Relaxed structures from a DFT study of a (001) superlattice of rutile TiO2 and SiO2; 1 and 3 cation planes in turn, stress-free

They can include metastable forms, forms that only their symmetry keeps from distorting, and reference structures, such as a clean host or a free molecule. Many lattices were held, and may come from another functional. Learned potentials proposed many of the starting structures, and made any amorphous part.

A crystal, started in the rutile structure (TiSi3O8), relaxed in PBEsol with the lattice free:
{"group": "Cmmm", "cell": {"a": 6.029, "b": 6.124, "c": 5.514}, "sites": [["O", "4i", 0, 0.1822, 0], ["O", "4j", 0, 0.1947, 0.5], ["O", "8o", 0.2006, 0.5, 0.267], ["Si", "2c", 0, 0.5, 0.5], ["Si", "4k", 0, 0, 0.2554], ["Ti", "2b", 0, 0.5, 0]]}

A crystal, started in the rutile structure (TiSi3O8), relaxed in r2SCAN+rVV10 with the lattice free:
{"group": "Cmmm", "cell": {"a": 5.999, "b": 6.101, "c": 5.503}, "sites": [["O", "4i", 0, 0.1818, 0], ["O", "4j", 0, 0.1949, 0.5], ["O", "8o", 0.2011, 0.5, 0.2678], ["Si", "2c", 0, 0.5, 0.5], ["Si", "4k", 0, 0, 0.2559], ["Ti", "2b", 0, 0.5, 0]]}

A crystal, started in the rutile structure (TiSi3O8), relaxed in LDA with the lattice free:
{"group": "Cmmm", "cell": {"a": 5.983, "b": 6.074, "c": 5.487}, "sites": [["O", "4i", 0, 0.1825, 0], ["O", "4j", 0, 0.1953, 0.5], ["O", "8o", 0.2011, 0.5, 0.2669], ["Si", "2c", 0, 0.5, 0.5], ["Si", "4k", 0, 0, 0.2553], ["Ti", "2b", 0, 0.5, 0]]}
